Relaxed point defects in Sc3TaC3 (C2/m)

Each is one defect in a periodic cell, named by the atoms that it adds and removes. Nearby atoms may have rearranged, and its site needn't be the most stable one. Unless it was free, the lattice is the bulk crystal's, which may come from another functional.

O in place of one C atom (C29OSc30Ta10, net moment 2.3 μB), relaxed in r2SCAN+rVV10:
70
Lattice="5.3677 -8.1161 -0.0228 5.3677 8.1161 -0.0228 8.7419 0 11.1404" pbc="T T T"
C 5.371 -4.93 -0.022
C 5.371 -1.637 -0.021
O 0.004 0.002 0.001
C 5.371 1.641 -0.021
C 5.371 4.933 -0.022
Sc 4.033 -3.249 0.735
Sc 9.409 -1.624 0.722
Sc 4.045 0.002 0.738
Sc 9.409 1.627 0.724
Sc 4.034 3.254 0.735
Sc 6.244 -4.863 2.184
Sc 6.237 -1.627 2.18
Sc 11.621 0.001 2.193
Sc 6.237 1.63 2.18
Sc 6.243 4.868 2.184
C 4.878 -3.249 2.842
C 10.251 -1.605 2.787
C 4.881 0.002 2.844
C 10.252 1.609 2.787
C 4.877 3.252 2.842
Sc 8.759 -6.49 3.565
Sc 8.757 -3.244 3.554
Sc 8.758 0.002 3.56
Sc 8.757 3.248 3.554
Sc 8.759 6.494 3.564
C 7.238 -4.868 4.245
C 7.241 -1.62 4.247
C 12.606 0.002 4.22
C 7.241 1.624 4.246
C 7.237 4.872 4.245
Ta 11.197 -4.864 4.851
Ta 11.203 -1.624 4.865
Ta 5.829 0.002 4.871
Ta 11.204 1.628 4.864
Ta 11.196 4.868 4.851
C 9.742 -6.491 5.549
C 9.742 -3.238 5.549
C 9.742 0.002 5.549
C 9.742 3.242 5.549
C 9.742 6.495 5.549
Ta 8.288 -4.864 6.246
Ta 8.281 -1.624 6.233
Ta 13.656 0.002 6.227
Ta 8.281 1.628 6.233
Ta 8.288 4.868 6.246
C 12.247 -4.869 6.852
C 12.243 -1.62 6.851
C 6.879 0.002 6.878
C 12.244 1.624 6.851
C 12.247 4.872 6.852
Sc 10.725 -6.491 7.532
Sc 10.728 -3.244 7.543
Sc 10.727 0.002 7.538
Sc 10.728 3.248 7.542
Sc 10.725 6.494 7.533
C 14.608 -3.248 8.256
C 9.234 -1.605 8.31
C 14.603 0.002 8.253
C 9.233 1.61 8.31
C 14.607 3.252 8.256
Sc 13.241 -4.863 8.913
Sc 13.247 -1.627 8.917
Sc 7.864 0.002 8.905
Sc 13.247 1.63 8.917
Sc 13.242 4.868 8.913
Sc 15.45 -3.25 10.362
Sc 10.076 -1.624 10.375
Sc 15.438 0.002 10.36
Sc 10.074 1.627 10.375
Sc 15.451 3.254 10.362
